Relaxed surfaces of BiTePbI3 (P-4m2)

Miller indices refer to the conventional cell with roughly a = 8.9 Å, c = 12.7 Å. A slab's termination, or an adsorbate's site, needn't be the most stable one. Unless it was free, the lattice is the bulk crystal's, which may come from another functional.

A (001) slab (4 Bi, 12 I, 4 Pb and 4 Te atoms), relaxed in r2SCAN+rVV10:
24
Lattice="8.8917 0 0 0 8.8917 0 0 0 23.9414" pbc="T T F"
I 0 2.11 7.275
I 0 6.782 7.275
Pb 2.333 4.446 7.406
Pb 6.559 4.446 7.406
I 4.446 2.155 7.459
I 4.446 6.736 7.459
Te 2.218 0 10.404
Te 6.674 0 10.404
Bi 0 2.023 10.492
I 2.292 4.446 10.469
I 6.599 4.446 10.469
Bi 0 6.868 10.492
Bi 2.023 0 13.449
Bi 6.868 0 13.449
Te 0 2.218 13.537
I 4.446 2.292 13.472
I 4.446 6.599 13.472
Te 0 6.674 13.537
Pb 4.446 2.333 16.535
I 2.155 4.446 16.482
I 6.736 4.446 16.482
Pb 4.446 6.559 16.535
I 2.11 0 16.667
I 6.782 0 16.667

A (110) slab (8 Bi, 24 I, 8 Pb and 8 Te atoms), relaxed in r2SCAN+rVV10:
48
Lattice="12.5748 0 0 0 12.5525 0 0 0 24.0459" pbc="T T F"
I 1.642 4.611 7.211
I 10.933 7.941 7.211
I 10.959 1.485 7.349
Pb 10.859 4.582 7.326
Pb 1.716 7.971 7.326
I 1.616 11.068 7.349
Te 4.711 1.565 7.37
I 7.766 4.684 7.354
I 4.809 7.868 7.354
Te 7.864 10.987 7.37
Bi 7.783 1.504 7.524
Bi 4.792 11.049 7.524
Bi 4.792 1.476 10.33
Bi 7.782 11.076 10.33
I 1.522 1.439 10.398
Te 7.849 1.577 10.449
Pb 1.625 4.628 10.358
I 10.905 4.628 10.4
I 4.813 4.736 10.419
I 7.761 7.817 10.419
I 1.67 7.925 10.4
Pb 10.95 7.924 10.358
Te 4.725 10.975 10.449
I 11.053 11.114 10.398
I 4.765 1.439 13.648
Te 11.013 1.577 13.596
I 7.958 4.628 13.646
I 1.474 4.736 13.627
I 11.101 7.817 13.627
I 4.617 7.925 13.646
Te 1.562 10.975 13.596
I 7.81 11.114 13.648
Bi 1.495 1.476 13.716
Pb 4.662 4.628 13.688
Pb 7.912 7.924 13.688
Bi 11.08 11.076 13.716
Bi 11.079 1.504 16.522
Bi 1.496 11.049 16.522
I 7.903 1.485 16.697
Te 1.577 1.565 16.676
Pb 8.003 4.582 16.72
I 11.096 4.684 16.692
I 1.479 7.868 16.692
Pb 4.572 7.971 16.72
Te 10.998 10.987 16.676
I 4.672 11.068 16.697
I 4.645 4.611 16.835
I 7.929 7.941 16.835

A (101) slab (8 Bi, 24 I, 8 Pb and 8 Te atoms), relaxed in r2SCAN+rVV10 with the first 18 atoms held:
48
Lattice="8.8917 0 0 0 15.3827 0 0 0 28.7423" pbc="T T F"
Te 0 2.548 12.629
Te 2.208 6.383 12.64
Te 6.684 6.383 12.64
I 4.446 10.098 12.682
I 2.113 14.143 12.689
I 6.778 14.143 12.689
I 4.446 2.592 12.755
I 0 10.188 12.757
Bi 0 5.088 14.257
Pb 4.446 12.811 14.486
I 4.446 7.655 16.131
I 2.285 3.724 16.205
I 6.607 3.724 16.205
I 0 7.756 16.19
I 2.103 11.478 16.249
I 6.788 11.478 16.249
I 4.446 0.094 16.281
Te 0 15.343 16.281
Pb 4.446 2.544 7.318
I 2.208 1.248 8.794
I 6.684 1.248 8.794
I 4.446 5.124 8.828
I 4.446 12.823 8.864
I 0 12.863 8.946
I 2.242 8.788 8.992
I 6.65 8.788 8.992
Te 0 5.119 9.055
Pb 2.163 11.407 10.672
Pb 6.729 11.407 10.672
Bi 0 7.594 10.803
Pb 4.446 15.291 10.938
Bi 2.043 3.976 10.958
Bi 6.849 3.976 10.958
Bi 0 2.455 18.007
Bi 2.097 14.094 18.043
Bi 6.795 14.094 18.043
Pb 2.267 6.427 18.21
Pb 6.625 6.427 18.21
Pb 4.446 10.104 18.267
Te 2.185 1.24 19.828
Te 6.707 1.24 19.828
Te 0 12.78 19.843
I 4.446 4.877 19.861
I 0 4.982 20.041
I 2.168 8.967 20.005
I 6.723 8.967 20.005
I 4.446 12.878 20.023
Bi 0 15.35 21.257

A (111) slab (8 Bi, 24 I, 8 Pb and 8 Te atoms), relaxed in r2SCAN+rVV10:
48
Lattice="12.5748 0 0 6.2874 14.0391 0 0 0 27.2861" pbc="T T F"
I 7.698 11.703 7.352
I 4.756 0.663 8.615
Pb 1.594 0.601 8.671
I 10.933 0.619 8.722
Te 7.798 7.687 8.833
Bi 4.891 7.773 9.131
I 1.607 3.519 10.032
Pb 11.105 3.334 10.06
I 7.727 3.59 10.059
Bi 7.878 10.42 10.147
I 10.934 10.359 10.118
Te 4.71 10.451 10.216
Pb 11.046 13.304 11.344
I 11.015 6.463 11.519
I 14.246 13.264 11.456
I 7.749 13.385 11.488
Te 4.749 6.314 11.65
Bi 7.837 6.463 11.655
I 14.084 9.04 12.826
I 11.108 2.04 12.862
Pb 7.736 2.12 12.887
I 4.61 2.162 12.901
Bi 4.909 9.078 12.927
Te 7.878 9.144 13.018
Te 14.166 4.855 14.268
Bi 11.196 4.921 14.359
I 10.897 11.837 14.385
Pb 14.023 11.879 14.399
I 17.396 11.959 14.424
I 7.797 4.959 14.46
Bi 14.124 7.536 15.632
Te 11.037 7.685 15.636
I 1.462 0.614 15.798
I 7.959 0.735 15.83
I 4.728 7.537 15.767
Pb 4.759 0.696 15.942
Te 10.998 3.548 17.07
Bi 14.165 3.579 17.139
I 4.647 3.64 17.168
I 14.015 10.41 17.227
Pb 4.818 10.666 17.226
I 7.895 10.481 17.254
Bi 11.178 6.227 18.156
Te 14.085 6.312 18.453
Pb 7.881 13.398 18.615
I 17.221 13.381 18.564
I 11.043 13.336 18.671
I 1.411 2.296 19.934

A (100) slab (8 Bi, 24 I, 8 Pb and 8 Te atoms), relaxed in r2SCAN+rVV10:
48
Lattice="8.8917 0 0 0 12.5525 0 0 0 32.2434" pbc="T T F"
I 2.136 7.9 7.246
I 2.104 1.475 7.302
Pb 2.125 4.671 7.42
I 4.385 4.627 9.383
Pb 4.343 7.826 9.361
I 4.446 11.109 9.403
I 8.864 4.73 9.484
Te 8.876 10.997 9.495
Bi 0.03 1.487 9.622
I 2.22 7.795 11.566
Te 2.138 1.593 11.652
Te 6.623 1.564 11.725
I 6.808 7.807 11.664
Bi 2.047 11.113 11.687
Bi 6.797 11.112 11.669
Bi 8.8 1.438 13.764
I 4.456 4.63 13.783
I 8.881 4.738 13.781
Pb 4.539 7.884 13.874
Te 8.877 10.978 13.891
I 4.406 11.095 13.979
I 2.29 1.458 16.093
Pb 2.211 4.679 16.105
Pb 6.681 4.679 16.139
I 2.117 7.926 16.075
I 6.601 1.458 16.151
I 6.774 7.926 16.168
I 4.486 11.095 18.265
Pb 4.353 7.884 18.369
Te 0.014 10.978 18.353
Bi 0.092 1.438 18.479
I 4.436 4.63 18.46
I 0.011 4.738 18.462
Te 2.269 1.564 20.518
Te 6.753 1.593 20.591
I 2.084 7.807 20.579
Bi 2.095 11.112 20.575
Bi 6.845 11.113 20.556
I 6.672 7.795 20.677
Bi 8.861 1.487 22.621
Te 0.016 10.997 22.748
I 0.028 4.73 22.759
I 4.446 11.109 22.841
I 4.506 4.627 22.86
Pb 4.548 7.826 22.882
Pb 6.767 4.671 24.823
I 6.788 1.475 24.941
I 6.756 7.9 24.997

A (210) slab (12 Bi, 36 I, 12 Pb and 12 Te atoms), relaxed in r2SCAN+rVV10:
72
Lattice="12.5525 0 0 0 19.8824 0 0 0 26.6034" pbc="T T F"
I 4.641 1.003 7.174
Te 11.092 10.859 7.483
Bi 1.425 10.889 7.796
Pb 4.563 3.977 8.302
I 7.83 3.976 8.34
I 7.994 13.807 8.292
I 1.416 4.048 8.379
Te 1.663 13.719 8.439
Bi 11.054 13.778 8.616
I 4.68 16.782 9.141
Pb 7.675 6.815 9.342
I 11.107 7.019 9.314
I 4.618 7.073 9.302
I 11.152 16.813 9.292
Pb 8.01 16.862 9.256
Pb 4.511 0.024 10.06
I 7.95 0.061 10.232
I 1.436 0 10.324
Bi 11.01 9.96 10.423
I 7.884 10.126 10.363
Te 1.565 9.878 10.527
I 4.729 3.071 11.24
Bi 1.432 3.029 11.342
Te 10.971 3.012 11.319
Bi 1.499 12.803 11.329
I 4.761 12.818 11.271
Te 11.007 12.924 11.402
I 7.973 15.837 12.14
Pb 4.708 15.946 12.218
I 1.477 15.969 12.195
Te 1.596 5.936 12.337
I 7.729 5.876 12.272
Bi 11.21 5.804 12.395
I 11.092 18.808 13.18
Pb 7.816 18.98 13.232
I 4.633 8.912 13.278
I 4.633 18.924 13.326
Pb 7.816 8.855 13.371
I 11.092 9.028 13.424
Bi 11.21 2.149 14.208
Te 1.596 2.017 14.266
I 7.729 2.077 14.331
I 1.477 11.866 14.409
Pb 4.708 11.89 14.386
I 7.973 11.998 14.463
Te 11.007 14.912 15.201
Bi 1.432 4.924 15.262
Te 10.971 4.941 15.284
Bi 1.499 15.032 15.274
I 4.761 15.018 15.332
I 4.729 4.882 15.364
Te 1.565 17.957 16.076
I 7.884 17.709 16.241
Bi 11.01 17.876 16.18
I 1.436 7.953 16.28
I 7.95 7.892 16.372
Pb 4.511 7.929 16.543
I 4.618 0.88 17.301
I 11.107 0.934 17.289
Pb 7.675 1.138 17.261
Pb 8.01 10.974 17.348
I 11.152 11.022 17.311
I 4.68 11.054 17.462
Bi 11.054 14.058 17.987
I 1.416 3.905 18.224
Te 1.663 14.117 18.164
Pb 4.563 3.976 18.301
I 7.83 3.977 18.263
I 7.994 14.028 18.311
Bi 1.425 16.947 18.807
Te 11.092 16.977 19.12
I 4.641 6.95 19.429

A (211) slab (12 Bi, 36 I, 12 Pb and 12 Te atoms), relaxed in r2SCAN+rVV10 with the first 33 atoms held:
72
Lattice="15.3827 0 0 -5.1034 17.019 0 0 0 26.729" pbc="T T F"
I 6.343 6.564 11.021
Te 0.003 2.336 11.133
Te -1.279 6.572 11.127
I 5.009 10.846 11.132
I 7.59 2.259 11.18
I -2.552 10.718 11.211
Te 3.86 15.097 11.152
I -3.9 15.188 11.207
Bi 1.18 5.013 11.917
Pb 9 5.009 12.086
Pb 7.675 9.315 12.071
Pb -1.243 13.533 12.109
Bi 10.258 0.61 12.19
Bi 6.32 13.685 12.182
I 3.868 3.408 12.943
I 2.511 7.839 12.975
I 10.388 7.777 13.013
I 1.38 11.909 13.015
Te 7.695 16.241 13.041
I 0.055 16.351 12.974
I 11.623 3.465 13.121
I 9.008 12.042 13.147
Pb 5.09 6.203 13.978
Bi 2.765 14.752 13.953
I 1.203 0.377 14.812
Te 8.964 0.385 14.918
I -0.131 4.659 14.923
Te -1.279 8.91 14.943
Te 5.143 13.169 14.923
I 7.692 4.531 15.002
I 6.343 9.001 14.998
I -2.653 13.091 14.971
Bi 6.32 15.845 15.708
I 11.476 12.78 7.252
Te 14.096 4.253 7.401
I 15.257 0.091 7.472
I 12.725 8.371 7.469
Pb -1.348 11.04 8.428
Pb -2.684 15.576 8.44
Pb 8.85 2.642 8.475
Bi 1.197 2.785 8.48
Bi -0.047 6.89 8.481
I 11.364 1.134 9.028
I 10.095 5.321 8.988
I 3.865 1.27 9.231
I 8.955 9.561 9.218
I 0.099 13.921 9.234
Te 2.529 5.434 9.302
I 1.28 9.58 9.349
I 7.602 14.123 9.309
Bi 13.036 3.929 10.132
Pb 9.99 12.325 10.07
Pb 9.128 7.438 15.812
Bi 1.204 7.395 15.87
Bi -0.017 11.561 15.863
Pb 2.616 3.043 16.089
Pb -1.227 15.946 16.077
I 12.658 1.557 16.744
Te 2.54 10.048 16.711
I 8.86 14.282 16.728
I 11.662 5.852 16.832
I 10.374 10.127 16.796
I 1.415 14.251 16.944
I 5.21 1.586 16.952
I 3.876 5.919 16.963
Pb 15.287 0.001 17.615
Bi -2.448 8.564 17.582
I 1.096 2.812 18.722
Te 0.055 7.005 18.664
Te -1.196 11.246 18.663
I -2.65 15.351 18.723
Bi 1.153 9.639 19.241

A (112) slab (12 Bi, 36 I, 12 Pb and 12 Te atoms), relaxed in r2SCAN+rVV10:
72
Lattice="12.5748 0 0 0 17.7677 0 0 0 28.013" pbc="T T F"
I 1.78 4.557 7.144
I 1.535 0.048 7.17
I 1.42 13.096 7.278
Pb 4.735 4.432 7.474
Te 1.503 8.881 7.471
Bi 11.194 8.924 7.795
Pb 1.536 15.523 9.302
Pb 1.384 2.106 9.447
I 4.857 2.214 9.432
I 4.728 15.57 9.445
I 10.903 2.38 9.483
I 4.879 6.69 9.455
I 4.642 10.925 9.546
I 10.883 15.472 9.479
Bi 1.592 11.088 9.616
Te 11.091 6.664 9.659
Te 11.007 11.077 9.709
Bi 1.504 6.85 9.799
Pb 10.916 17.722 11.505
Pb 4.699 13.411 11.603
I 7.683 0.053 11.684
I 7.848 8.787 11.671
I 7.947 13.298 11.707
I 1.586 0.022 11.771
Te 7.874 4.417 11.81
I 1.472 13.31 11.843
I 1.545 4.477 11.908
Te 1.602 8.903 11.902
Bi 11.167 8.92 11.853
Bi 4.861 4.406 12.011
Te 4.748 2.198 14.01
Bi 7.834 2.334 14.001
I 11.029 2.324 14.024
Bi 7.834 6.503 14.012
I 11.029 6.513 13.989
Te 4.748 6.639 14.003
I 4.624 10.978 14.015
Pb 7.759 11.06 14.016
I 11.099 11.127 14.016
Pb 7.759 15.544 13.997
I 11.099 15.478 13.997
I 4.624 15.627 13.998
Bi 4.861 4.43 16.002
I 1.545 4.359 16.105
Te 1.602 17.701 16.111
Te 7.874 4.419 16.203
I 1.586 8.815 16.242
I 1.472 13.295 16.17
Bi 11.167 17.684 16.16
I 7.848 0.05 16.342
I 7.683 8.784 16.329
I 7.947 13.306 16.306
Pb 4.699 13.194 16.41
Pb 10.916 8.882 16.507
Bi 1.504 1.987 18.214
Te 11.007 15.527 18.304
Te 11.091 2.173 18.354
Bi 1.592 15.516 18.397
I 10.903 6.457 18.53
I 10.883 11.133 18.534
I 4.642 15.679 18.467
I 4.879 2.147 18.558
I 4.857 6.623 18.581
Pb 1.384 6.731 18.566
I 4.728 11.034 18.568
Pb 1.536 11.081 18.711
Bi 11.194 17.68 20.218
Pb 4.735 4.405 20.539
Te 1.503 17.724 20.542
I 1.42 13.508 20.735
I 1.535 8.789 20.843
I 1.78 4.28 20.869
